Relaxed crystal structures

Cu2ZnSiSe4 (Pmn21), relaxed in r2SCAN:
{"group": "Pmn2_1", "cell": {"a": 7.738, "b": 6.772, "c": 6.452}, "sites": [["Cu", "4b", 0.2478, 0.1732, 0], ["Zn", "2a", 0, 0.3484, 0.4898], ["Si", "2a", 0, 0.6687, 0.9899], ["Se", "2a", 0, 0.3493, 0.8726], ["Se", "2a", 0, 0.6813, 0.3471], ["Se", "4b", 0.2399, 0.8369, 0.8703]]}

Na4MgSi2Se6 (C2), relaxed in r2SCAN:
{"group": "C2", "cell": {"a": 7.655, "b": 11.856, "c": 7.052, "beta": 106.79}, "sites": [["Na", "2a", 0, 0, 0], ["Na", "2a", 0, 0.3125, 0], ["Na", "2a", 0, 0.6369, 0], ["Na", "2b", 0, 0.4664, 0.5], ["Mg", "2b", 0, 0.8257, 0.5], ["Si", "4c", 0.1584, 0.1507, 0.5543], ["Se", "4c", 0.2298, 0.9856, 0.7305], ["Se", "4c", 0.2313, 0.8041, 0.2553], ["Se", "4c", 0.2355, 0.6598, 0.7153]]}

Na6Si2Se7 (C2/c), relaxed in r2SCAN:
{"group": "C2/c", "cell": {"a": 9.389, "b": 10.828, "c": 15.736, "beta": 104.91}, "sites": [["Na", "4a", 0, 0, 0], ["Na", "4e", 0, 0.0812, 0.25], ["Na", "8f", 0.1202, 0.3534, 0.5736], ["Na", "8f", 0.2297, 0.2205, 0.8596], ["Si", "8f", 0.1564, 0.4201, 0.3605], ["Se", "4e", 0, 0.5364, 0.25], ["Se", "8f", 0.053, 0.2455, 0.3943], ["Se", "8f", 0.1327, 0.1231, 0.6786], ["Se", "8f", 0.1948, 0.4357, 0.9694]]}

Mg2SiSe4 (Pnma), relaxed in r2SCAN:
{"group": "Pnma", "cell": {"a": 13.405, "b": 7.831, "c": 6.254}, "sites": [["Mg", "4a", 0, 0, 0], ["Mg", "4c", 0.2318, 0.25, 0.4939], ["Si", "4c", 0.4111, 0.25, 0.9045], ["Se", "4c", 0.0677, 0.25, 0.7431], ["Se", "4c", 0.4076, 0.25, 0.2646], ["Se", "8d", 0.1673, 0.5212, 0.2491]]}

Ba2SiSe4 (P21/m), relaxed in r2SCAN:
{"group": "P2_1/m", "cell": {"a": 6.975, "b": 7.089, "c": 9.231, "beta": 108.82}, "sites": [["Ba", "2e", 0.2112, 0.25, 0.0428], ["Ba", "2e", 0.2884, 0.25, 0.5769], ["Si", "2e", 0.7966, 0.25, 0.2125], ["Se", "2e", 0.5888, 0.25, 0.359], ["Se", "2e", 0.6422, 0.25, 0.9537], ["Se", "4f", 0.005, 0.503, 0.2736]]}

Cu2MgSiSe4 (Pmn21), relaxed in r2SCAN:
{"group": "Pmn2_1", "cell": {"a": 7.955, "b": 6.782, "c": 6.514}, "sites": [["Cu", "4b", 0.2474, 0.177, 0], ["Mg", "2a", 0, 0.3461, 0.4889], ["Si", "2a", 0, 0.6764, 0.9913], ["Se", "2a", 0, 0.3533, 0.8868], ["Se", "2a", 0, 0.6967, 0.344], ["Se", "4b", 0.2315, 0.8409, 0.8678]]}

Li2MgSiSe4 (Pmn21), relaxed in r2SCAN:
{"group": "Pmn2_1", "cell": {"a": 7.969, "b": 7.172, "c": 6.613}, "sites": [["Li", "4b", 0.2445, 0.1715, 0], ["Mg", "2a", 0, 0.3557, 0.4949], ["Si", "2a", 0, 0.6724, 1.0002], ["Se", "2a", 0, 0.373, 0.8878], ["Se", "2a", 0, 0.684, 0.3444], ["Se", "4b", 0.2311, 0.8287, 0.8854]]}

KPrSiSe4 (P21), relaxed in r2SCAN:
{"group": "P2_1", "cell": {"a": 6.835, "b": 7.037, "c": 9.006, "beta": 107.56}, "sites": [["K", "2a", 0.2357, 0, 0.4354], ["Pr", "2a", 0.2709, 0.0106, 0.9485], ["Si", "2a", 0.2821, 0.4787, 0.1825], ["Se", "2a", 0.0865, 0.4771, 0.3428], ["Se", "2a", 0.0911, 0.4332, 0.9303], ["Se", "2a", 0.4784, 0.743, 0.7668], ["Se", "2a", 0.4796, 0.7456, 0.217]]}

Cu2SiSe3 (Cc), relaxed in r2SCAN:
{"group": "Cc", "cell": {"a": 6.676, "b": 11.727, "c": 6.681, "beta": 108.48}, "sites": [["Cu", "4a", 0, 0.0867, 0], ["Cu", "4a", 0.0088, 0.2548, 0.5013], ["Si", "4a", 0.0262, 0.4151, 0.0227], ["Se", "4a", 0.3828, 0.4152, 0.1217], ["Se", "4a", 0.3876, 0.0786, 0.143], ["Se", "4a", 0.3875, 0.2418, 0.6251]]}

Pb2SiSe4 (P21/c), relaxed in r2SCAN:
{"group": "P2_1/c", "cell": {"a": 8.724, "b": 7.305, "c": 13.825, "beta": 107.96}, "sites": [["Pb", "4e", 0.056, 0.1461, 0.3731], ["Pb", "4e", 0.4428, 0.6438, 0.1377], ["Si", "4e", 0.2041, 0.2507, 0.1455], ["Se", "4e", 0.0631, 0.7333, 0.9433], ["Se", "4e", 0.2558, 0.5151, 0.7352], ["Se", "4e", 0.2689, 0.0194, 0.7626], ["Se", "4e", 0.3648, 0.2197, 0.5431]]}

Tl2HgSiSe4 (I-42m), relaxed in r2SCAN:
{"group": "I-42m", "cell": {"a": 8.081, "c": 6.792}, "sites": [["Tl", "4c", 0, 0.5, 0], ["Hg", "2a", 0, 0, 0], ["Si", "2b", 0, 0, 0.5], ["Se", "8i", 0.1603, 0.1603, 0.2948]]}

Tl2SiSe3 (P-1), relaxed in r2SCAN:
{"group": "P-1", "cell": {"a": 6.981, "b": 6.993, "c": 8.786, "alpha": 111.85, "beta": 90.23, "gamma": 113.1}, "sites": [["Tl", "2i", 0.0533, 0.378, 0.1692], ["Tl", "2i", 0.3216, 0.2364, 0.6035], ["Si", "2i", 0.4532, 0.0688, 0.1798], ["Se", "2i", 0.1223, 0.9868, 0.2302], ["Se", "2i", 0.2942, 0.7438, 0.5942], ["Se", "2i", 0.4714, 0.7389, 0.9948]]}

Cs2SiSe4 (C2/m), relaxed in r2SCAN:
{"group": "C2/m", "cell": {"a": 15.352, "b": 7.707, "c": 10.204, "beta": 122.06}, "sites": [["Cs", "4i", 0.0892, 0, 0.3526], ["Cs", "4i", 0.3398, 0, 0.2141], ["Si", "4i", 0.3446, 0, 0.799], ["Se", "4i", 0.1893, 0, 0.7664], ["Se", "4i", 0.3742, 0, 0.6101], ["Se", "8j", 0.0884, 0.2594, 0.0387]]}
